Relaxed surfaces of ZrNi4Ir (F-43m)

Miller indices refer to the conventional cell with roughly a = 6.7 Å. A slab's termination, or an adsorbate's site, needn't be the most stable one. Unless it was free, the lattice is the bulk crystal's, which may come from another functional.

A (111) slab (3 Ir, 12 Ni and 3 Zr atoms, net moment 4.9 μB), relaxed in RPBE with the first 9 atoms held:
18
Lattice="4.8185 0 0 -2.4093 4.173 0 0 0 25.3227" pbc="T T F"
Ni 0 1.372 6.343
Ni -1.221 3.487 6.343
Ni 1.221 3.487 6.343
Ir 2.409 1.391 7.556
Ni 0 2.782 8.222
Zr 0 0 8.751
Ni 2.409 0.014 10.184
Ni 1.216 2.08 10.184
Ni 3.602 2.08 10.184
Ir 0 0 11.648
Ni 2.409 1.391 12.136
Zr 0 2.782 12.638
Ni 1.191 0.688 14.133
Ni 3.627 0.688 14.133
Ni 2.409 2.798 14.133
Ir 0 2.782 15.548
Ni 0 0 16.114
Zr 2.409 1.391 16.383

A (111) slab with H added as an adsorbate (1 H, 9 Ir, 36 Ni and 9 Zr atoms, net moment 14.6 μB), relaxed in RPBE with the first 27 atoms held:
55
Lattice="0 8.3459 0 -7.2278 4.173 0 0 0 25.3227" pbc="T T F"
Ni 0 1.372 6.343
Ni -6.039 3.487 6.343
Ni -3.598 3.487 6.343
Ni -1.221 3.487 6.343
Ni -2.409 5.545 6.343
Ni -6.007 7.66 6.343
Ni -3.63 7.66 6.343
Ni -1.188 7.66 6.343
Ni -4.819 9.718 6.343
Ir -2.409 1.391 7.556
Ir -4.819 5.564 7.556
Ir 0 5.564 7.556
Ni -4.819 2.782 8.222
Ni 0 2.782 8.222
Ni -2.409 6.955 8.222
Zr 0 0 8.751
Zr -2.409 4.173 8.751
Zr -4.819 8.346 8.751
Ni -3.602 2.08 10.184
Ni -1.216 2.08 10.184
Ni -4.819 4.187 10.184
Ni 0 4.187 10.184
Ni -6.011 6.253 10.184
Ni -3.626 6.253 10.184
Ni -1.193 6.253 10.184
Ni -2.409 8.36 10.184
Ni -6.035 10.426 10.184
Ir -7.227 4.177 11.646
Ir -2.406 4.172 11.646
Ir -4.817 8.347 11.652
Ni -2.409 1.391 12.141
Ni -4.821 5.56 12.136
Ni -0.005 5.564 12.136
Zr -4.818 2.782 12.636
Zr -7.224 6.957 12.634
Zr -2.409 6.955 12.636
Ni -1.182 0.7 14.142
Ni -2.394 2.799 14.142
Ni -6.031 4.867 14.142
Ni -3.594 4.856 14.122
Ni -1.21 4.862 14.142
Ni -4.808 6.972 14.123
Ni -0.001 6.979 14.122
Ni -6.003 9.041 14.123
Ni -3.626 9.035 14.141
Ir -2.411 6.954 15.544
Ir -4.82 11.127 15.544
Ir -0.047 2.755 15.611
Ni -2.422 4.181 16.118
Ni -4.814 8.348 16.136
Ni -7.227 12.503 16.118
Zr -4.791 5.536 16.375
Zr -0.01 5.602 16.375
Zr -2.426 9.727 16.393
H -6.209 7.543 16.885

A (111) slab with H added as an adsorbate (1 H, 9 Ir, 36 Ni and 9 Zr atoms, net moment 14.1 μB), relaxed in RPBE with the first 27 atoms held:
55
Lattice="0 8.3459 0 -7.2278 4.173 0 0 0 25.3227" pbc="T T F"
Zr -2.409 1.391 6.442
Zr -4.819 5.564 6.442
Zr 0 5.564 6.442
Ni 0 0 6.712
Ni -2.409 4.173 6.712
Ni -4.819 8.346 6.712
Ir -4.819 2.782 7.278
Ir 0 2.782 7.278
Ir -2.409 6.955 7.278
Ni -1.192 0.688 8.691
Ni -2.409 2.797 8.691
Ni -6.036 4.861 8.691
Ni -3.601 4.861 8.691
Ni -1.218 4.861 8.691
Ni -4.819 6.97 8.691
Ni 0 6.97 8.691
Ni -6.01 9.034 8.691
Ni -3.627 9.034 8.691
Zr -4.819 2.782 10.184
Zr 0 2.782 10.184
Zr -2.409 6.955 10.184
Ni -2.409 1.391 10.691
Ni -4.819 5.564 10.691
Ni 0 5.564 10.691
Ir 0 0 11.168
Ir -2.409 4.173 11.168
Ir -4.819 8.346 11.168
Ni -3.601 2.079 12.649
Ni -1.215 2.077 12.637
Ni -4.822 4.187 12.638
Ni 0 4.188 12.649
Ni -6.013 6.25 12.637
Ni -3.626 6.253 12.649
Ni -1.191 6.256 12.638
Ni -2.405 8.36 12.638
Ni -6.037 10.429 12.637
Zr 0 0 14.111
Zr -2.409 4.173 14.067
Zr -4.818 8.346 14.067
Ni 0 2.745 14.61
Ni -4.849 2.8 14.61
Ni -2.378 6.973 14.61
Ir -2.423 1.399 15.207
Ir 0 5.548 15.206
Ir -4.805 5.572 15.206
Ni 0 1.38 16.532
Ni -6.033 3.483 16.532
Ni -3.59 3.48 16.465
Ni -1.218 3.497 16.465
Ni -2.419 5.542 16.465
Ni -6.009 7.67 16.464
Ni -3.637 7.653 16.465
Ni -1.195 7.656 16.532
Ni -4.809 9.715 16.465
H 0.001 -0.001 17.55

A (111) slab with O added as an adsorbate (9 Ir, 36 Ni, 1 O and 9 Zr atoms, net moment 14.5 μB), relaxed in RPBE with the first 27 atoms held:
55
Lattice="0 8.3459 0 -7.2278 4.173 0 0 0 25.3227" pbc="T T F"
Ni 0 1.372 6.343
Ni -6.039 3.487 6.343
Ni -3.598 3.487 6.343
Ni -1.221 3.487 6.343
Ni -2.409 5.545 6.343
Ni -6.007 7.66 6.343
Ni -3.63 7.66 6.343
Ni -1.188 7.66 6.343
Ni -4.819 9.718 6.343
Ir -2.409 1.391 7.556
Ir -4.819 5.564 7.556
Ir 0 5.564 7.556
Ni -4.819 2.782 8.222
Ni 0 2.782 8.222
Ni -2.409 6.955 8.222
Zr 0 0 8.751
Zr -2.409 4.173 8.751
Zr -4.819 8.346 8.751
Ni -3.602 2.08 10.184
Ni -1.216 2.08 10.184
Ni -4.819 4.187 10.184
Ni 0 4.187 10.184
Ni -6.011 6.253 10.184
Ni -3.626 6.253 10.184
Ni -1.193 6.253 10.184
Ni -2.409 8.36 10.184
Ni -6.035 10.426 10.184
Ir -0.006 0.004 11.645
Ir -2.416 4.173 11.653
Ir -4.822 8.351 11.653
Ni -2.428 1.402 12.131
Ni -4.802 5.556 12.143
Ni -7.212 9.727 12.143
Zr -4.815 2.78 12.632
Zr -2.411 6.943 12.632
Zr -7.218 6.962 12.632
Ni -1.212 0.7 14.085
Ni -2.406 2.813 14.139
Ni -6.06 4.876 14.104
Ni -1.21 4.869 14.14
Ni -4.822 6.959 14.14
Ni -0.025 6.984 14.104
Ni -3.639 9.023 14.139
Ni -3.609 4.868 14.179
Ni -6.021 9.037 14.179
Ir -4.657 2.688 15.545
Ir -2.422 6.94 15.528
Ir -7.221 6.974 15.528
Ni -0.171 0.099 16.085
Ni -2.325 4.225 16.137
Ni -4.822 8.247 16.137
Zr -2.4 1.385 16.379
Zr -4.949 5.364 16.441
Zr -7.12 9.95 16.441
O -5.97 3.447 17.127

A (311) slab (6 Ir, 24 Ni and 6 Zr atoms, net moment 13 μB), relaxed in r2SCAN with the first 12 atoms held:
36
Lattice="4.7427 0 0 -2.3714 7.8649 0 0 0 26.3789" pbc="T T F"
Ni 2.371 0.734 11.545
Zr 0 4.29 12.306
Ni 2.371 2.85 12.542
Ni -1.201 6.788 12.569
Ni 1.201 6.788 12.569
Ir 0 1.43 12.812
Ni 2.371 5.024 13.567
Zr 2.371 0.715 14.329
Ni 1.17 3.213 14.592
Ni 3.573 3.213 14.592
Ni 2.371 7.14 14.565
Ir 0 5.72 14.834
Ni 0 0.058 7.627
Zr 2.371 3.54 8.43
Ni 0 2.082 8.516
Ni -1.192 6.167 8.535
Ni 1.192 6.167 8.535
Ir 2.371 0.718 8.801
Ni 0 4.316 9.432
Zr 0 0.006 10.338
Ni 1.197 2.512 10.534
Ni 3.546 2.512 10.534
Ni 0 6.395 10.522
Ir 2.371 4.982 10.769
Ni 0 1.456 15.604
Zr 2.371 4.997 16.272
Ni 0 3.609 16.592
Ni -1.153 7.51 16.642
Ni 1.153 7.51 16.642
Ir 2.371 2.163 16.971
Ni 0 5.712 17.844
Zr 0 1.417 18.259
Ni 1.229 3.901 18.609
Ni 3.514 3.901 18.609
Ir 2.371 6.384 18.562
Ni 2.371 0.025 18.665

A (110) slab (5 Ir, 20 Ni and 5 Zr atoms, net moment 10.5 μB), relaxed in r2SCAN with the first 12 atoms held:
30
Lattice="4.7427 0 0 0 6.7072 0 0 0 25.6869" pbc="T T F"
Zr 0 0 11.073
Ir 2.371 1.677 11.073
Ni 1.17 4.181 11.073
Ni 3.573 4.181 11.073
Ni 0 2.526 12.243
Ni 2.371 5.88 12.274
Ni 1.201 0.827 13.444
Ni 3.541 0.827 13.444
Zr 2.371 3.354 13.444
Ir 0 5.03 13.444
Ni 0 2.526 14.646
Ni 2.371 5.88 14.614
Ni 0 2.813 7.596
Ni 2.371 5.604 7.616
Ni 1.165 0.799 8.594
Ni 3.578 0.799 8.594
Ir 0 5.107 8.74
Zr 2.371 3.319 8.849
Ni 0 2.48 9.901
Ni 2.371 5.924 9.863
Zr 0 0.028 15.727
Ni 1.176 4.167 15.805
Ni 3.567 4.167 15.805
Ir 2.371 1.671 15.852
Ni 0 2.57 17.122
Ni 2.371 5.85 17.089
Ir 0 5.174 17.874
Zr 2.371 3.405 18.037
Ni 1.177 0.796 18.112
Ni 3.565 0.796 18.112

A (531) slab (10 Ir, 40 Ni and 10 Zr atoms, net moment 20.9 μB), relaxed in r2SCAN with the first 24 atoms held:
60
Lattice="8.2147 0 0 -1.3691 8.0998 0 0 0 25.9291" pbc="T T F"
Ni 2.063 2.441 10.931
Ni 6.17 2.413 10.916
Ni 1.369 6.489 10.901
Zr 4.107 6.248 11.343
Ni 4.089 3.468 11.491
Ir 4.107 0.694 11.627
Ni 6.846 0.472 12.035
Ni 2.063 4.496 12.05
Ni 6.17 4.524 12.065
Zr 1.369 0.231 12.477
Ni -0.018 5.551 12.624
Ir 0 2.777 12.76
Ni 2.738 2.555 13.169
Ni 2.063 6.606 13.199
Ni 6.17 6.579 13.184
Zr 5.476 2.314 13.611
Ni 4.089 7.634 13.758
Ir 4.107 4.86 13.894
Ni 3.432 0.562 14.317
Ni 7.539 0.589 14.333
Ni 6.846 4.638 14.302
Zr 1.369 4.397 14.745
Ni 1.351 1.617 14.892
Ir 0 6.943 15.028
Ni 5.613 0.528 7.56
Ni 4.774 4.033 7.637
Ni 0.682 4.215 7.637
Zr 0.011 0.012 8.146
Ni 6.847 5.209 8.106
Ir 6.889 2.596 8.342
Ni 4.765 6.342 8.547
Ni 1.348 2.353 8.65
Ni 0.678 6.273 8.676
Zr 4.077 2.059 9.208
Ni 2.758 7.359 9.16
Ir 2.745 4.637 9.3
Ni 2.074 0.313 9.736
Ni 6.175 0.326 9.796
Ni 5.429 4.45 9.774
Zr 0.016 4.166 10.278
Ni 0.002 1.376 10.366
Ir 6.835 6.703 10.47
Ni 7.531 2.643 15.437
Ni 2.721 6.69 15.447
Ni 3.455 2.668 15.473
Zr 5.471 6.501 15.78
Ni 5.442 3.661 16.03
Ir 5.446 0.939 16.304
Ni 0.054 0.758 16.672
Ni -0.669 4.713 16.687
Ni 3.359 4.732 16.758
Zr 2.705 0.474 16.935
Ir 1.41 3.046 17.063
Ni 1.309 5.808 17.168
Ni -0.787 6.796 17.649
Ni 4.078 2.762 17.75
Ni 3.412 6.898 17.685
Zr 6.918 2.598 17.962
Ir 5.444 5.178 18.06
Ni 5.417 7.838 18.17

A (211) slab (8 Ir, 32 Ni and 8 Zr atoms, net moment 17.9 μB), relaxed in r2SCAN with the first 18 atoms held:
48
Lattice="4.7427 0 0 0 11.6173 0 0 0 25.2592" pbc="T T F"
Zr 0 0 10.914
Ni 0 4.376 10.914
Ir 0 8.713 10.914
Ni 2.371 10.159 10.895
Ni 1.201 2.414 11.607
Ni 3.541 2.414 11.607
Ni 2.371 0.503 12.283
Ir 2.371 4.841 12.283
Ni 0 6.286 12.265
Zr 2.371 7.745 12.283
Ni 1.17 10.159 12.976
Ni 3.573 10.159 12.976
Ni 2.371 2.414 13.634
Ir 0 0.968 13.652
Zr 0 3.872 13.652
Ni 0 8.248 13.652
Ni 1.201 6.286 14.346
Ni 3.541 6.286 14.346
Ni 1.204 2.719 7.601
Ni 3.538 2.719 7.601
Ni 2.371 6.001 8.114
Ni 0 0.583 8.188
Zr 0 7.68 8.348
Ir 0 4.826 8.359
Ni 1.172 10.257 8.872
Ni 3.571 10.257 8.872
Ir 2.371 0.962 9.395
Ni 2.371 8.249 9.418
Ni 0 2.377 9.554
Zr 2.371 3.874 9.679
Ni 1.183 6.316 10.223
Ni 3.56 6.316 10.223
Zr 2.371 11.61 14.948
Ni 2.371 4.368 15.005
Ni 0 10.185 15.028
Ir 2.371 8.714 15.082
Ni 1.161 2.402 15.716
Ni 3.582 2.402 15.716
Ir 0 4.812 16.321
Zr 0 7.674 16.324
Ni 2.371 6.228 16.437
Ni 0 0.472 16.62
Ni 1.218 10.147 17.084
Ni 3.524 10.147 17.084
Ir 2.371 0.979 17.425
Zr 2.371 3.906 17.573
Ni 2.371 8.18 17.646
Ni 0 2.518 17.75

A (531) slab (10 Ir, 40 Ni and 10 Zr atoms, net moment 21.2 μB), relaxed in r2SCAN with the first 21 atoms held:
60
Lattice="8.2147 0 0 -1.3691 8.0998 0 0 0 26.3222" pbc="T T F"
Zr 4.107 2.083 11.313
Ni 2.72 7.402 11.461
Ir 2.738 4.628 11.597
Ni 2.063 0.33 12.02
Ni 6.17 0.358 12.035
Ni 5.476 4.406 12.005
Zr 0 4.166 12.447
Ni -0.018 1.385 12.594
Ir 6.846 6.711 12.73
Ni 1.369 6.489 13.139
Ni 2.063 2.441 13.169
Ni 6.17 2.413 13.154
Zr 4.107 6.248 13.581
Ni 4.089 3.468 13.728
Ir 4.107 0.694 13.864
Ni 6.846 0.472 14.272
Ni 2.063 4.496 14.287
Ni 6.17 4.524 14.302
Zr 1.369 0.231 14.714
Ni -0.018 5.551 14.862
Ir 0 2.777 14.998
Ni 3.44 7.976 7.657
Ni 6.919 1.004 8.104
Zr 6.781 4.02 8.125
Ir 5.477 6.584 8.423
Ni 0.739 2.004 8.631
Ni 4.81 2.13 8.623
Ni -0.103 6.499 8.551
Ni 2.775 3.122 9.189
Zr 2.731 5.965 9.155
Ir 2.786 0.474 9.363
Ni 0.688 4.262 9.595
Ni 4.782 4.296 9.656
Ni 5.479 0.278 9.783
Ni 6.853 5.323 10.315
Zr -1.351 8.099 10.275
Ir 6.841 2.566 10.409
Ni 1.348 2.362 10.846
Ni 4.791 6.327 10.893
Ni 0.709 6.359 10.856
Ni 2.72 2.545 15.43
Ni 6.159 6.569 15.417
Ni 2.055 6.603 15.481
Zr 5.473 2.326 15.758
Ni 4.062 7.592 16.03
Ir 4.099 4.814 16.196
Ni 7.548 0.601 16.522
Ni 6.908 4.692 16.643
Ni 3.395 0.576 16.681
Zr 1.317 4.433 16.931
Ni 1.347 1.616 17.143
Ir 0.006 7.029 17.115
Ni 7.473 2.628 17.635
Ni 3.444 2.673 17.711
Ni 2.639 6.765 17.797
Zr 5.503 6.481 17.973
Ir 5.556 0.995 18.08
Ni 5.452 3.653 18.194
Ni 8.108 0.523 18.71
Ni 3.461 4.819 18.675

A (331) slab (7 Ir, 28 Ni and 7 Zr atoms, net moment 14.2 μB), relaxed in r2SCAN with the first 18 atoms held:
42
Lattice="4.7427 0 0 2.3714 10.3366 0 0 0 26.5099" pbc="T T F"
Ni 1.201 1.349 11.337
Ni 3.541 1.349 11.337
Ni 2.371 6.536 11.316
Ir 2.371 9.249 11.911
Ni 4.743 3.279 12.116
Zr 4.743 7.616 12.296
Ni 2.371 0.007 12.855
Ni 3.573 5.157 12.875
Ni 5.913 5.157 12.875
Ir 2.371 2.72 13.45
Ni 2.371 7.087 13.655
Zr 4.743 1.088 13.835
Ni 4.743 3.815 14.394
Ni 3.541 8.966 14.414
Ni 5.944 8.966 14.414
Ir 4.743 6.528 14.989
Ni 2.371 0.559 15.194
Zr 2.371 4.896 15.373
Ni 4.743 2.044 7.675
Ni 1.19 4.055 8.346
Ni 3.552 4.055 8.346
Ir 2.371 1.803 8.944
Ni 2.371 5.938 9.089
Zr 4.743 0.043 9.341
Ni 4.743 2.752 9.82
Ni 3.58 7.863 9.848
Ni 5.905 7.863 9.848
Ir 4.743 5.493 10.278
Ni 4.743 9.847 10.43
Zr 2.371 3.819 10.828
Ni 1.202 2.431 15.947
Ni 3.54 2.431 15.947
Ni 2.371 7.703 16.053
Ir 4.743 0.022 16.458
Ni 4.743 4.365 16.704
Zr 4.743 8.749 16.827
Ni 2.371 1.067 17.476
Ni 3.544 6.182 17.473
Ni 5.941 6.182 17.473
Ir 2.371 3.842 17.94
Zr 4.743 2.127 18.243
Ni 4.743 4.636 18.93

A (310) slab (10 Ir, 40 Ni and 10 Zr atoms, net moment 21.5 μB), relaxed in r2SCAN:
60
Lattice="6.7072 0 0 0 10.6051 0 0 0 25.6192" pbc="T T F"
Ni 2.529 3.252 7.658
Ni 4.13 4.786 8.076
Ni 4.339 10.198 8.095
Ir 4.87 2.184 8.332
Zr 3.301 7.393 8.255
Ni 2.555 1.126 8.607
Ni 5.896 6.417 8.583
Ni 0.748 2.607 8.974
Ir 1.728 5.262 9.128
Ni 0.815 7.879 9.093
Zr 0.031 10.602 9.176
Ni 5.934 4.289 9.485
Ni 2.53 9.545 9.527
Ir 5.039 8.473 10.059
Ni 4.162 0.487 10.181
Ni 4.214 5.843 10.186
Zr 3.336 3.187 10.271
Ni 5.872 2.154 10.671
Ni 2.519 7.415 10.697
Ir 1.658 1.054 11.211
Ni 0.819 3.699 11.164
Ni 0.835 9.032 11.191
Zr 0.011 6.37 11.252
Ni 5.888 10.599 11.746
Ni 2.53 5.318 11.761
Ni 4.193 1.595 12.326
Ir 5.047 4.252 12.276
Ni 4.178 6.904 12.274
Zr 3.351 9.544 12.281
Ni 2.52 3.161 12.847
Ni 5.873 8.504 12.772
Zr 6.705 2.121 13.338
Ni 0.824 4.761 13.345
Ir 1.693 7.414 13.344
Ni 0.84 10.071 13.293
Ni 2.534 1.066 13.873
Ni 5.883 6.348 13.859
Ir 5.012 0.007 14.409
Ni 4.188 2.634 14.428
Zr 3.365 5.295 14.367
Ni 4.173 7.966 14.455
Ni 5.873 4.251 14.922
Ni 2.519 9.511 14.948
Zr 6.69 8.478 15.348
Ni 0.809 0.574 15.438
Ni 0.86 5.822 15.433
Ir 1.686 3.192 15.56
Ni 5.884 2.12 16.092
Ni 2.58 7.376 16.134
Zr 3.385 1.063 16.443
Ni 4.169 3.787 16.526
Ir 5.082 6.403 16.491
Ni 4.101 9.059 16.646
Ni 2.542 5.248 17.036
Ni 5.908 10.54 17.012
Ir 1.517 9.482 17.287
Zr 6.654 4.272 17.364
Ni 0.985 1.467 17.524
Ni 0.776 6.88 17.544
Ni 5.883 8.414 17.961

A (221) slab (10 Ir, 40 Ni and 10 Zr atoms, net moment 20.2 μB), relaxed in r2SCAN with the first 26 atoms held:
60
Lattice="4.7427 0 0 0 14.2282 0 0 0 27.2669" pbc="T T F"
Ni 1.201 1.57 11.405
Ni 3.541 1.57 11.405
Zr 0 7.905 11.681
Ni 0 10.676 11.942
Ni 0 3.573 11.971
Ir 0 13.438 12.24
Ni 1.17 5.523 12.523
Ni 3.573 5.523 12.523
Zr 2.371 11.857 12.799
Ni 2.371 0.4 13.06
Ni 2.371 7.525 13.089
Ir 2.371 3.162 13.358
Ni 1.201 9.475 13.641
Ni 3.541 9.475 13.641
Zr 0 1.581 13.917
Ni 0 4.353 14.178
Ni 0 11.477 14.207
Ir 0 7.114 14.476
Ni 1.17 13.427 14.759
Ni 3.573 13.427 14.759
Zr 2.371 5.533 15.035
Ni 2.371 1.201 15.325
Ni 2.371 8.305 15.295
Ir 2.371 11.066 15.593
Ni 1.201 3.151 15.877
Ni 3.541 3.151 15.877
Ni 0 1.874 7.688
Ni 1.191 3.935 8.132
Ni 3.552 3.935 8.132
Ni 2.371 5.888 8.666
Ir 2.371 1.765 8.981
Ni 1.175 7.893 9.233
Ni 3.568 7.893 9.233
Zr 0 0.066 9.56
Ni 0 2.814 9.746
Ni 0 9.855 9.791
Ir 0 5.581 9.897
Ni 1.206 11.843 10.342
Ni 3.537 11.843 10.342
Zr 2.371 3.974 10.631
Ni 2.371 13.873 10.703
Ni 2.371 6.721 10.824
Ir 2.371 9.521 11.008
Zr 0 9.475 16.1
Ni 0 5.138 16.432
Ni 0 12.359 16.528
Ir 0 0.83 16.648
Ni 1.168 7.084 16.984
Ni 3.574 7.084 16.984
Zr 2.371 13.485 17.177
Ni 2.371 1.975 17.545
Ni 2.371 9.089 17.522
Ir 2.371 4.715 17.783
Ni 1.172 10.979 18.077
Ni 3.571 10.979 18.077
Zr 0 3.194 18.233
Ni 0 5.887 18.651
Ir 0 8.709 18.792
Zr 2.371 7.026 19.29
Ni 2.371 9.601 19.702

A (210) slab (7 Ir, 28 Ni and 7 Zr atoms, net moment 14.5 μB), relaxed in r2SCAN with the first 15 atoms held:
42
Lattice="6.7072 0 0 -3.3536 7.4989 0 0 0 25.1285" pbc="T T F"
Ni 4.181 1.13 10.889
Ni 2.526 4.889 10.87
Ir -1.677 3.749 11.249
Ni 2.526 2.61 11.629
Ni -2.526 6.369 11.609
Zr 0 1.5 11.999
Ni 2.526 0.39 12.369
Ni 0.827 4.129 12.389
Ir 1.677 6.749 12.749
Ni 4.181 1.87 13.109
Ni -0.827 5.609 13.129
Zr 3.354 4.499 13.499
Ni -0.827 3.389 13.869
Ni -2.526 7.129 13.889
Ir 1.677 2.25 14.249
Zr 3.283 7.396 7.76
Ni 0.997 2.74 7.945
Ni -0.814 6.414 7.982
Ir 1.573 5.281 8.454
Ni 4.133 0.34 8.627
Ni -0.764 4.196 8.655
Zr 3.38 3.02 9.094
Ni -0.831 1.897 9.273
Ni 4.139 5.583 9.302
Ir 1.671 0.768 9.638
Ni 0.801 3.32 10.142
Ni 2.517 7.132 10.148
Zr -0.013 6.011 10.569
Ni 5.891 1.103 14.618
Ni 0.851 4.858 14.625
Zr -0.029 7.486 14.913
Ni 4.179 2.663 15.363
Ni 2.55 6.358 15.462
Ir -1.644 5.252 15.804
Ni 0.761 0.375 16.238
Ni 2.577 4.142 16.176
Zr 0.038 2.977 16.386
Ni 2.557 1.834 16.817
Ni 0.795 5.648 16.849
Ir 4.866 0.75 16.946
Ni 4.395 3.292 17.524
Ni -0.833 7.083 17.503
